Relaxed structures: R-3m RbYS2(0001) on R-3m RbLuO2(0001)

6 cells of RbYS2(0001) on 8 of RbLuO2(0001), with [1-100] along [1-210]; the film is strained by −4.0% and −4.0% in the plane and +2.6% along its normal. The learned potential PET-MAD placed the film on the substrate, for up to three pairs of terminations. DFT then relaxed up to 6 Å on each side of the interface, with the rest of the substrate held and the rest of the film rigid, and the same atoms of each slab alone.

The interface (24 Lu, 48 O, 42 Rb, 36 S and 18 Y atoms), relaxed in r2SCAN+rVV10:
168
Lattice="-6.7329 0 0 0 -11.6617 0 0 0 56" pbc="T T F"
Rb -5.142 -8.802 6.77
Rb -0.092 -5.886 6.77
Rb -1.775 -2.971 6.77
Rb -3.459 -0.056 6.77
O -3.42 -9.747 8.649
O -5.103 -6.832 8.649
O -0.053 -3.917 8.649
O -1.737 -1.001 8.649
O -6.697 -9.696 8.73
O -1.648 -6.78 8.73
O -3.331 -3.865 8.73
O -5.014 -0.95 8.73
Lu -1.675 -10.683 9.729
Lu -3.358 -7.768 9.729
Lu -5.041 -4.853 9.729
Lu -6.725 -1.937 9.729
Lu -5.065 -10.697 9.834
Lu -0.015 -7.782 9.834
Lu -1.699 -4.866 9.834
Lu -3.382 -1.951 9.834
O -1.709 -8.761 10.922
O -3.393 -5.846 10.922
O -5.076 -2.93 10.922
O -0.026 -0.015 10.922
O -3.351 -11.652 10.958
O -5.035 -8.737 10.958
O -6.718 -5.821 10.958
O -1.668 -2.906 10.958
Rb -3.366 -9.718 13.007
Rb 0 -9.718 13.007
Rb -5.05 -6.803 13.007
Rb -1.683 -6.803 13.007
Rb -3.366 -3.887 13.007
Rb 0 -3.887 13.007
Rb -5.05 -0.972 13.007
Rb -1.683 -0.972 13.007
O -5.05 -10.69 15.118
O -1.683 -10.69 15.118
O -3.366 -7.774 15.118
O 0 -7.774 15.118
O -5.05 -4.859 15.118
O -1.683 -4.859 15.118
O -3.366 -1.944 15.118
O 0 -1.944 15.118
Lu -5.05 -8.746 16.23
Lu -1.683 -8.746 16.23
Lu -3.366 -5.831 16.23
Lu 0 -5.831 16.23
Lu -5.05 -2.915 16.23
Lu -1.683 -2.915 16.23
Lu -3.366 0 16.23
Lu 0 0 16.23
O -3.366 -9.718 17.341
O 0 -9.718 17.341
O -5.05 -6.803 17.341
O -1.683 -6.803 17.341
O -3.366 -3.887 17.341
O 0 -3.887 17.341
O -5.05 -0.972 17.341
O -1.683 -0.972 17.341
Rb -5.05 -10.69 19.452
Rb -1.683 -10.69 19.452
Rb -3.366 -7.774 19.452
Rb 0 -7.774 19.452
Rb -5.05 -4.859 19.452
Rb -1.683 -4.859 19.452
Rb -3.366 -1.944 19.452
Rb 0 -1.944 19.452
O -5.051 -2.91 21.547
O -3.369 -11.655 21.563
O -5.05 -8.749 21.581
O -1.694 -8.748 21.587
O -3.367 -5.847 21.573
O -0.003 -5.846 21.577
O -1.68 -2.907 21.552
O -6.732 0 21.561
Lu -5.05 -0.972 22.633
Lu -3.361 -9.708 22.687
Lu -0.015 -9.711 22.677
Lu -5.056 -6.801 22.694
Lu -1.689 -6.791 22.707
Lu -3.358 -3.897 22.669
Lu 0 -3.899 22.675
Lu -1.689 -0.989 22.657
O -1.7 -4.872 23.734
O -5.071 -10.732 23.803
O -1.702 -10.697 23.771
O -6.694 -7.797 23.793
O -3.394 -7.777 23.834
O -5.051 -4.799 23.761
O -6.72 -1.954 23.794
O -3.346 -1.927 23.77
Rb -4.883 -2.715 25.741
Rb -0.253 -0.068 25.726
Rb -5.021 -8.96 25.802
Rb -3.345 -11.602 25.858
Rb -1.509 -7.67 26.01
Rb -1.376 -3.652 26.034
Rb -4.569 -5.873 26.119
S -2.439 -9.609 28.385
S -2.427 -5.695 28.446
S -2.432 -1.808 28.4
S -5.717 -11.534 28.459
S -5.841 -7.622 28.482
S -5.824 -3.813 28.471
Y -0.178 -1.818 29.949
Y -3.528 -11.536 29.994
Y -0.19 -9.605 29.95
Y -3.559 -7.661 29.966
Y -0.205 -5.71 30.027
Y -3.556 -3.757 29.971
S -1.287 -11.544 31.512
S -4.678 -9.593 31.512
S -1.326 -7.678 31.523
S -4.664 -5.71 31.523
S -1.319 -3.74 31.524
S -4.676 -1.822 31.512
Rb -5.798 -11.541 33.876
Rb -2.431 -9.597 33.876
Rb -5.798 -7.654 33.876
Rb -2.431 -5.71 33.876
Rb -5.798 -3.766 33.876
Rb -2.431 -1.823 33.876
S -3.554 -11.542 36.244
S -0.188 -9.598 36.244
S -3.554 -7.655 36.244
S -0.188 -5.711 36.244
S -3.554 -3.768 36.244
S -0.188 -1.824 36.244
Y -1.31 -11.541 37.784
Y -4.676 -9.597 37.784
Y -1.31 -7.654 37.784
Y -4.676 -5.71 37.784
Y -1.31 -3.766 37.784
Y -4.676 -1.823 37.784
S -5.799 -11.541 39.325
S -2.432 -9.597 39.325
S -5.799 -7.653 39.325
S -2.432 -5.71 39.325
S -5.799 -3.766 39.325
S -2.432 -1.822 39.325
Rb -3.554 -11.541 41.69
Rb -0.187 -9.597 41.69
Rb -3.554 -7.654 41.69
Rb -0.187 -5.71 41.69
Rb -3.554 -3.766 41.69
Rb -0.187 -1.823 41.69
S -1.321 -11.54 44.026
S -4.67 -9.596 44.031
S -1.321 -7.653 44.026
S -4.67 -5.709 44.031
S -1.321 -3.766 44.026
S -4.67 -1.822 44.031
Y -5.817 -11.542 45.569
Y -2.421 -9.599 45.583
Y -5.817 -7.654 45.569
Y -2.421 -5.712 45.583
Y -5.817 -3.767 45.569
Y -2.421 -1.825 45.583
S -3.549 -11.54 47.108
S -0.199 -9.595 47.104
S -3.549 -7.652 47.108
S -0.199 -5.707 47.104
S -3.549 -3.765 47.108
S -0.199 -1.82 47.104
Rb -4.692 -9.597 49.199
Rb -4.692 -5.71 49.199
Rb -4.692 -1.823 49.199

The strained slab of R-3m RbYS2(0001) alone (18 Rb, 36 S and 18 Y atoms), relaxed in r2SCAN+rVV10:
72
Lattice="-6.7329 0 0 0 -11.6617 0 0 0 36" pbc="T T F"
Rb -1.267 -11.186 6.635
Rb -4.652 -6.006 6.62
Rb -4.682 -1.858 6.639
S -5.803 -3.804 8.634
S -2.398 -1.788 8.618
S -5.784 -11.536 8.678
S -2.471 -9.559 8.742
S -5.837 -7.717 8.724
S -2.433 -5.713 8.679
Y -3.549 -11.523 10.242
Y -3.579 -7.642 10.237
Y -0.212 -5.74 10.196
Y -3.541 -3.784 10.194
Y -0.181 -1.843 10.214
Y -0.21 -9.588 10.258
S -1.312 -3.765 11.737
S -4.675 -1.835 11.737
S -1.307 -11.576 11.764
S -4.688 -9.608 11.786
S -1.325 -7.649 11.786
S -4.696 -5.683 11.757
Rb -5.807 -11.544 14.123
Rb -2.44 -9.6 14.123
Rb -5.807 -7.657 14.123
Rb -2.44 -5.713 14.123
Rb -5.807 -3.77 14.123
Rb -2.44 -1.826 14.123
S -3.563 -11.546 16.491
S -0.197 -9.602 16.491
S -3.563 -7.658 16.491
S -0.197 -5.715 16.491
S -3.563 -3.771 16.491
S -0.197 -1.827 16.491
Y -1.319 -11.544 18.031
Y -4.685 -9.601 18.031
Y -1.319 -7.657 18.031
Y -4.685 -5.713 18.031
Y -1.319 -3.77 18.031
Y -4.685 -1.826 18.031
S -5.808 -11.544 19.572
S -2.441 -9.6 19.572
S -5.808 -7.657 19.572
S -2.441 -5.713 19.572
S -5.808 -3.77 19.572
S -2.441 -1.826 19.572
Rb -3.562 -11.544 21.937
Rb -0.196 -9.6 21.937
Rb -3.562 -7.657 21.937
Rb -0.196 -5.713 21.937
Rb -3.562 -3.77 21.937
Rb -0.196 -1.826 21.937
S -1.33 -11.544 24.272
S -4.678 -9.6 24.278
S -1.33 -7.657 24.272
S -4.678 -5.713 24.278
S -1.33 -3.769 24.272
S -4.678 -1.825 24.278
Y -5.826 -11.545 25.816
Y -2.43 -9.603 25.829
Y -5.826 -7.658 25.816
Y -2.43 -5.716 25.829
Y -5.826 -3.771 25.816
Y -2.43 -1.828 25.829
S -3.558 -11.543 27.355
S -0.208 -9.598 27.35
S -3.558 -7.656 27.355
S -0.208 -5.711 27.35
S -3.558 -3.768 27.355
S -0.208 -1.824 27.35
Rb -4.701 -9.601 29.445
Rb -4.701 -5.714 29.445
Rb -4.701 -1.826 29.445
